Relaxed structures from a DFT study of one O2 molecule on free-standing monolayer 1H-WS2 with two S vacancies, one in each face and as close as they can be

They can include metastable forms, forms that only their symmetry keeps from distorting, and reference structures, such as a clean host or a free molecule. Many lattices were held, and may come from another functional. Learned potentials proposed many of the starting structures, and made any amorphous part.

A sheet (2 O, 52 S and 27 W atoms, net moment 2 μB), relaxed in r2SCAN+rVV10:
81
Lattice="14.2861 8.2481 0 -14.2861 8.2481 0 0 0 17" pbc="T T F"
S -1.539 2.64 5.684
S 1.548 2.639 5.684
S -4.747 2.743 5.683
S -9.55 5.516 5.688
S -6.352 5.502 5.687
S -3.162 5.47 5.685
S 0.003 5.464 5.686
S 3.168 5.469 5.683
S 6.357 5.5 5.684
S -4.759 8.247 5.688
S -1.583 8.241 5.686
S 1.59 8.241 5.685
S 4.764 8.248 5.687
S -11.224 8.264 5.685
S -7.963 8.253 5.685
S 7.967 8.253 5.683
S 11.23 8.264 5.682
S -9.533 10.989 5.683
S -6.342 10.999 5.685
S -3.152 11.018 5.683
S 0.004 11.01 5.684
S 3.158 11.021 5.685
S 6.347 11.002 5.687
S -4.731 13.762 5.684
S -1.511 13.838 5.682
S 1.52 13.84 5.685
W -1.413 0.816 7.234
W -3.149 3.624 7.241
W 0.004 3.604 7.239
W 3.157 3.624 7.24
W -6.344 3.664 7.242
W -11.16 6.446 7.24
W -7.952 6.422 7.243
W -4.753 6.405 7.243
W -1.58 6.396 7.242
W 1.588 6.396 7.241
W 4.759 6.404 7.241
W 7.957 6.421 7.239
W -12.866 9.065 7.237
W -9.567 9.166 7.24
W -6.358 9.163 7.242
W -3.166 9.174 7.242
W 0.004 9.167 7.241
W 3.172 9.174 7.242
W 6.363 9.164 7.241
W 9.572 9.166 7.238
W -7.937 11.911 7.24
W -4.745 11.925 7.24
W 4.75 11.926 7.243
W -1.56 11.951 7.239
W 1.566 11.953 7.241
W -3.12 14.692 7.237
W 0.003 14.861 7.235
S -1.537 2.635 8.792
S 1.547 2.637 8.792
S -4.746 2.74 8.798
S -9.552 5.517 8.796
S -6.352 5.5 8.799
S -3.16 5.468 8.799
S 0.004 5.462 8.794
S 3.167 5.468 8.797
S 6.358 5.5 8.796
S -4.759 8.248 8.797
S -1.583 8.241 8.798
S 1.589 8.241 8.797
S 4.765 8.247 8.795
S -11.227 8.266 8.793
S -7.965 8.254 8.799
S 7.971 8.253 8.797
S 11.234 8.264 8.789
S -9.533 10.99 8.797
S -6.342 11.002 8.797
S -3.151 11.022 8.797
S 0.003 11.011 8.797
S 3.157 11.021 8.799
S 6.347 11.001 8.798
S -4.729 13.764 8.793
S -1.51 13.841 8.79
S 1.515 13.844 8.793
O -14.02 8.332 10.915
O 13.497 7.858 11.318

A sheet (2 O, 52 S and 27 W atoms), relaxed in r2SCAN+rVV10:
81
Lattice="14.2861 8.2481 0 -14.2861 8.2481 0 0 0 17" pbc="T T F"
S -4.755 2.745 6.942
S -1.567 2.683 6.941
S 1.567 2.683 6.94
S 4.755 2.745 6.941
S -9.544 5.51 6.942
S -6.354 5.501 6.944
S -3.169 5.479 6.943
S 0 5.476 6.94
S 3.169 5.479 6.942
S 6.354 5.5 6.944
S 9.544 5.51 6.942
S -4.762 8.248 6.946
S -1.587 8.244 6.943
S 1.587 8.244 6.943
S 4.762 8.248 6.946
S -11.179 8.263 6.941
S -7.957 8.252 6.943
S 7.957 8.252 6.944
S 11.179 8.263 6.942
S -6.345 11 6.944
S -3.161 11.013 6.943
S 0 11.007 6.941
S 3.161 11.013 6.943
S 6.345 11 6.944
S -1.54 13.799 6.942
S 1.54 13.799 6.942
O -0.001 0.001 7.322
W -1.475 0.852 8.498
W 1.475 0.852 8.497
W -3.16 3.638 8.499
W 0 3.632 8.498
W 3.16 3.637 8.499
W -6.348 3.665 8.501
W 6.348 3.665 8.501
W -11.141 6.432 8.5
W -7.95 6.419 8.501
W -4.758 6.408 8.501
W -1.584 6.401 8.5
W 1.585 6.401 8.5
W 4.758 6.408 8.501
W 7.95 6.419 8.501
W 11.141 6.432 8.5
W -9.556 9.166 8.5
W -6.357 9.165 8.502
W -3.17 9.171 8.501
W 0 9.166 8.5
W 3.17 9.171 8.501
W 6.357 9.165 8.502
W 9.556 9.166 8.5
W -4.751 11.923 8.501
W -1.57 11.941 8.5
W 1.57 11.941 8.5
W 4.752 11.923 8.501
W 0 14.794 8.498
O 0 0.002 9.673
S -4.753 2.744 10.059
S -1.566 2.682 10.055
S 1.566 2.682 10.055
S 4.754 2.744 10.059
S -9.545 5.511 10.06
S -6.354 5.501 10.059
S -3.168 5.478 10.058
S 0 5.475 10.058
S 3.168 5.478 10.057
S 6.354 5.5 10.058
S 9.545 5.511 10.06
S -4.762 8.248 10.057
S -1.586 8.243 10.058
S 1.587 8.243 10.058
S 4.762 8.248 10.057
S -11.181 8.264 10.056
S -7.958 8.253 10.059
S 7.958 8.252 10.058
S 11.181 8.264 10.056
S -6.346 11 10.059
S -3.16 11.013 10.058
S 0 11.007 10.059
S 3.16 11.013 10.058
S 6.346 11 10.059
S -1.539 13.8 10.057
S 1.539 13.8 10.057

A sheet (2 O, 52 S and 27 W atoms, net moment 2 μB), relaxed in r2SCAN+rVV10:
81
Lattice="14.2861 8.2481 0 -14.2861 8.2481 0 0 0 17" pbc="T T F"
S -1.534 2.646 5.639
S 1.551 2.645 5.639
S -4.741 2.747 5.638
S 4.759 2.748 5.637
S -9.544 5.52 5.641
S -6.345 5.506 5.64
S -3.155 5.475 5.638
S 0.009 5.47 5.641
S 3.174 5.475 5.638
S 6.364 5.506 5.639
S 9.564 5.522 5.64
S -1.577 8.247 5.64
S 1.596 8.248 5.64
S -11.22 8.269 5.639
S -7.957 8.259 5.638
S -4.752 8.253 5.642
S 4.772 8.254 5.642
S 7.977 8.259 5.638
S 11.237 8.27 5.639
S -6.335 11.006 5.639
S -3.145 11.026 5.638
S 0.01 11.017 5.638
S 3.165 11.026 5.639
S 6.354 11.006 5.64
S -1.505 13.845 5.638
S 1.524 13.845 5.639
W -1.407 0.823 7.191
W 1.425 0.823 7.191
W -3.144 3.63 7.195
W 0.009 3.611 7.194
W 3.162 3.63 7.194
W -6.337 3.669 7.196
W 6.356 3.669 7.195
W -7.945 6.427 7.195
W -4.746 6.41 7.196
W -1.575 6.402 7.196
W 1.594 6.402 7.195
W 4.766 6.41 7.195
W 7.964 6.427 7.195
W -11.155 6.451 7.194
W 11.173 6.451 7.193
W -9.561 9.171 7.194
W -6.352 9.17 7.195
W -3.16 9.18 7.196
W 0.009 9.173 7.196
W 3.179 9.18 7.196
W 6.371 9.169 7.196
W 9.579 9.171 7.195
W -4.738 11.932 7.195
W 4.757 11.931 7.196
W -1.554 11.958 7.194
W 1.572 11.958 7.195
W 0.009 14.866 7.191
S -1.533 2.642 8.747
S 1.551 2.642 8.746
S -9.546 5.522 8.75
S 0.009 5.468 8.749
S 9.565 5.522 8.748
S -11.222 8.271 8.747
S -4.753 8.254 8.75
S 4.772 8.253 8.75
S 11.241 8.27 8.747
S -1.504 13.848 8.747
S 1.522 13.848 8.747
S -4.739 2.747 8.753
S 4.758 2.747 8.752
S -6.346 5.506 8.752
S -3.155 5.474 8.753
S 3.174 5.474 8.752
S 6.365 5.506 8.751
S -1.577 8.247 8.752
S 1.596 8.247 8.752
S -7.958 8.259 8.752
S 7.978 8.258 8.752
S -6.335 11.007 8.751
S -3.145 11.028 8.752
S 0.009 11.018 8.752
S 3.163 11.027 8.753
S 6.354 11.006 8.752
O 0.182 0.139 10.78
O -0.722 16.048 11.363

A sheet (2 O, 52 S and 27 W atoms, net moment 2 μB), relaxed in r2SCAN+rVV10:
81
Lattice="14.2861 8.2481 0 -14.2861 8.2481 0 0 0 17" pbc="T T F"
S -1.536 2.645 5.704
S 1.55 2.644 5.705
S -4.743 2.748 5.702
S 4.757 2.747 5.702
S -9.547 5.521 5.706
S -6.348 5.506 5.704
S -3.157 5.474 5.702
S 0.007 5.469 5.705
S 3.172 5.474 5.702
S 6.362 5.506 5.703
S 9.562 5.521 5.704
S -1.579 8.246 5.703
S 1.594 8.247 5.704
S -11.222 8.269 5.705
S -7.96 8.258 5.702
S -4.755 8.252 5.705
S 4.769 8.253 5.706
S 7.974 8.258 5.701
S 11.236 8.269 5.703
S -6.338 11.006 5.703
S -3.148 11.025 5.701
S 0.008 11.016 5.702
S 3.162 11.026 5.703
S 6.352 11.006 5.704
S -1.507 13.844 5.703
S 1.522 13.845 5.705
W -1.409 0.823 7.256
W 1.423 0.823 7.258
W -3.146 3.63 7.259
W 0.008 3.61 7.259
W 3.16 3.63 7.259
W -6.34 3.669 7.259
W 6.354 3.669 7.259
W -7.947 6.427 7.26
W -4.748 6.41 7.26
W -1.577 6.401 7.26
W 1.592 6.401 7.259
W 4.764 6.41 7.259
W 7.962 6.426 7.258
W 11.171 6.45 7.258
W -11.157 6.45 7.26
W -9.563 9.171 7.259
W -6.354 9.169 7.259
W -3.162 9.179 7.259
W 0.007 9.172 7.259
W 3.177 9.18 7.26
W 6.369 9.169 7.259
W 9.576 9.171 7.258
W -4.74 11.931 7.258
W 4.755 11.931 7.26
W -1.556 11.957 7.258
W 1.57 11.957 7.26
W 0.007 14.865 7.257
S -1.535 2.642 8.813
S 1.55 2.643 8.813
S -4.743 2.746 8.816
S 4.757 2.747 8.816
S -9.548 5.521 8.814
S -6.348 5.506 8.815
S -3.157 5.474 8.817
S 0.007 5.468 8.814
S 3.172 5.474 8.816
S 6.363 5.505 8.815
S 9.562 5.521 8.813
S -1.579 8.247 8.815
S 1.594 8.246 8.815
S -11.223 8.27 8.813
S -7.96 8.259 8.816
S -4.755 8.253 8.813
S 4.77 8.253 8.813
S 7.975 8.258 8.816
S 11.237 8.27 8.811
S -6.337 11.006 8.815
S -3.148 11.026 8.816
S 0.007 11.016 8.816
S 3.162 11.026 8.817
S 6.352 11.006 8.815
S -1.506 13.845 8.811
S 1.52 13.846 8.813
O -13.937 8.378 11.012
O 13.564 7.858 11.299
